Relaxed structures: Fm-3m Au(111) on Fm-3m NaI(100)

17 cells of Au(111) on 6 of NaI(100), with [3-41] along [01-3]; the film is strained by +2.1% and −3.9% in the plane and +1.2% along its normal. The learned potential PET-MAD placed the film on the substrate, for up to three pairs of terminations. DFT then relaxed up to 6 Å on each side of the interface, with the rest of the substrate held and the rest of the film rigid, and the same atoms of each slab alone.

The interface (Au85I36Na36), relaxed in r2SCAN+rVV10:
157
Lattice="4.512 9.0239 0 -9.0239 9.0239 0 0 0 43.2" pbc="T T F"
I -4.506 4.511 7.229
I 0.006 4.511 7.229
I -9.018 9.023 7.229
I -4.506 9.023 7.229
I 0.006 9.023 7.229
I -4.506 13.535 7.229
Na -2.249 2.256 7.403
Na -6.761 6.768 7.403
Na -2.249 6.768 7.403
Na 2.263 6.768 7.403
Na -6.761 11.28 7.403
Na -2.249 11.28 7.403
Na -4.5 4.517 10.439
Na 0.012 4.517 10.439
Na -9.012 9.028 10.439
Na -4.5 9.028 10.439
Na 0.012 9.028 10.439
Na -4.5 13.54 10.439
I -2.253 2.257 10.505
I -6.765 6.769 10.505
I -2.253 6.769 10.505
I 2.259 6.769 10.505
I -6.765 11.281 10.505
I -2.253 11.281 10.505
I 0 0 13.662
Na -2.256 2.256 13.662
I -4.512 4.512 13.662
I 0 4.512 13.662
Na -6.768 6.768 13.662
Na -2.256 6.768 13.662
Na 2.256 6.768 13.662
I -4.512 9.024 13.662
I 0 9.024 13.662
Na -6.768 11.28 13.662
Na -2.256 11.28 13.662
I -4.512 13.536 13.662
Na 0 0 16.853
I -2.256 2.256 16.853
Na -4.512 4.512 16.853
Na 0 4.512 16.853
I -6.768 6.768 16.853
I -2.256 6.768 16.853
I 2.256 6.768 16.853
Na -4.512 9.024 16.853
Na 0 9.024 16.853
I -6.768 11.28 16.853
I -2.256 11.28 16.853
Na -4.512 13.536 16.853
I 0.004 4.508 20.04
Na -2.258 6.766 20.001
Na 2.264 6.758 19.997
Na -6.764 11.276 20.002
Na -2.253 11.271 20.001
Na 2.261 11.272 20.002
Na -2.247 15.777 20.003
I -4.506 18.04 20.031
I -4.513 9.021 20.053
I 0.008 9.014 20.058
I -4.51 13.529 20.055
I 0.008 13.524 20.052
I 2.272 6.75 23.168
I -2.259 6.76 23.151
Na -9 9.007 23.23
I -6.775 11.278 23.171
I -2.248 11.268 23.151
I 2.281 11.251 23.161
I -2.246 15.778 23.153
Na -0.018 4.509 23.259
Na -4.513 9.008 23.311
Na -0.001 9.005 23.316
Na -4.485 13.519 23.32
Na 0.018 13.509 23.309
Au -1.265 2.343 26.262
Au 0.569 4.481 26.327
Au -2.338 5.003 26.285
Au -5.234 5.521 26.297
Au 2.448 6.594 26.254
Au -0.472 7.129 26.287
Au -3.412 7.674 26.269
Au -6.31 8.184 26.281
Au 4.31 8.719 26.329
Au 1.364 9.257 26.307
Au -1.522 9.77 26.286
Au -4.45 10.304 26.304
Au -7.378 10.85 26.254
Au 0.311 11.916 26.29
Au -2.61 12.442 26.263
Au -5.501 12.96 26.313
Au -3.664 15.091 26.278
Au 0.048 1.353 28.698
Au -1.025 3.995 28.71
Au -3.93 4.525 28.716
Au 0.85 6.123 28.707
Au -2.079 6.65 28.704
Au -4.996 7.182 28.706
Au 2.7 8.241 28.705
Au -0.224 8.773 28.717
Au -3.129 9.299 28.709
Au -6.069 9.838 28.702
Au 1.643 10.896 28.709
Au -1.286 11.431 28.704
Au -4.19 11.953 28.715
Au -7.11 12.483 28.707
Au -2.341 14.079 28.702
Au -5.271 14.623 28.701
Au -3.39 16.726 28.714
Au 0.289 2.97 31.082
Au -2.631 3.5 31.082
Au 2.147 5.093 31.082
Au -0.773 5.624 31.082
Au -3.692 6.154 31.082
Au -6.612 6.685 31.082
Au 1.085 7.747 31.082
Au -1.835 8.278 31.082
Au -4.754 8.809 31.082
Au -7.674 9.339 31.082
Au 2.943 9.87 31.082
Au 0.023 10.401 31.082
Au -2.896 10.932 31.082
Au -5.816 11.463 31.082
Au -1.038 13.055 31.082
Au -3.958 13.586 31.082
Au -5.019 16.24 31.082
Au -1.306 2.442 33.484
Au 0.552 4.565 33.484
Au -2.368 5.096 33.484
Au -5.287 5.627 33.484
Au 2.41 6.689 33.484
Au -0.51 7.22 33.484
Au -3.429 7.75 33.484
Au -6.349 8.281 33.484
Au 4.267 8.812 33.484
Au 1.348 9.343 33.484
Au -1.571 9.874 33.484
Au -4.491 10.405 33.484
Au -7.411 10.935 33.484
Au 0.286 11.997 33.484
Au -2.633 12.528 33.484
Au -5.553 13.059 33.484
Au -3.695 15.182 33.484
Au 0.02 1.396 35.949
Au -1.041 4.05 35.949
Au -3.961 4.581 35.949
Au 0.817 6.173 35.949
Au -2.103 6.704 35.949
Au -5.022 7.235 35.949
Au 2.675 8.296 35.949
Au -0.245 8.827 35.949
Au -3.164 9.358 35.949
Au -6.084 9.889 35.949
Au 1.613 10.95 35.949
Au -1.307 11.481 35.949
Au -4.226 12.012 35.949
Au -7.146 12.543 35.949
Au -2.368 14.135 35.949
Au -5.288 14.666 35.949
Au -3.43 16.79 35.949

The strained slab of Fm-3m Au(111) alone (Au85), relaxed in r2SCAN+rVV10:
85
Lattice="4.512 9.0239 0 -9.0239 9.0239 0 0 0 23.04" pbc="T T F"
Au -1.274 2.331 6.728
Au 0.584 4.454 6.729
Au -2.336 4.985 6.728
Au -5.255 5.516 6.727
Au 2.442 6.577 6.728
Au -0.478 7.108 6.728
Au -3.397 7.639 6.727
Au -6.316 8.17 6.727
Au 4.3 8.701 6.728
Au 1.38 9.232 6.728
Au -1.539 9.762 6.727
Au -4.458 10.293 6.727
Au -7.378 10.824 6.729
Au 0.318 11.886 6.727
Au -2.601 12.417 6.727
Au -5.52 12.947 6.728
Au -3.663 15.071 6.728
Au 0.054 1.324 9.147
Au -1.008 3.978 9.147
Au -3.927 4.509 9.147
Au 0.85 6.101 9.147
Au -2.07 6.632 9.147
Au -4.989 7.163 9.147
Au 2.709 8.224 9.147
Au -0.211 8.755 9.147
Au -3.13 9.286 9.147
Au -6.049 9.817 9.147
Au 1.646 10.878 9.147
Au -1.273 11.409 9.147
Au -4.191 11.94 9.147
Au -7.111 12.471 9.147
Au -2.334 14.063 9.147
Au -5.253 14.594 9.147
Au -3.396 16.718 9.147
Au 0.3 2.954 11.522
Au -2.62 3.485 11.522
Au 2.158 5.078 11.522
Au -0.762 5.609 11.522
Au -3.681 6.139 11.522
Au -6.601 6.67 11.522
Au 1.096 7.732 11.522
Au -1.823 8.263 11.522
Au -4.743 8.793 11.522
Au -7.662 9.324 11.522
Au 2.954 9.855 11.522
Au 0.034 10.386 11.522
Au -2.885 10.917 11.522
Au -5.804 11.448 11.522
Au -1.027 13.04 11.522
Au -3.947 13.571 11.522
Au -5.008 16.225 11.522
Au -1.295 2.427 13.925
Au 0.563 4.55 13.925
Au -2.356 5.081 13.925
Au -5.276 5.612 13.925
Au 2.421 6.674 13.925
Au -0.499 7.204 13.925
Au -3.418 7.735 13.925
Au -6.338 8.266 13.925
Au 4.279 8.797 13.925
Au 1.359 9.328 13.925
Au -1.56 9.859 13.925
Au -4.48 10.389 13.925
Au -7.399 10.92 13.925
Au 0.298 11.982 13.925
Au -2.622 12.513 13.925
Au -5.541 13.044 13.925
Au -3.684 15.167 13.925
Au 0.032 1.381 16.389
Au -1.03 4.035 16.389
Au -3.949 4.566 16.389
Au 0.828 6.158 16.389
Au -2.092 6.689 16.389
Au -5.011 7.22 16.389
Au 2.686 8.281 16.389
Au -0.234 8.812 16.389
Au -3.153 9.343 16.389
Au -6.073 9.874 16.389
Au 1.624 10.935 16.389
Au -1.295 11.466 16.389
Au -4.215 11.997 16.389
Au -7.134 12.528 16.389
Au -2.357 14.12 16.389
Au -5.276 14.651 16.389
Au -3.419 16.774 16.389
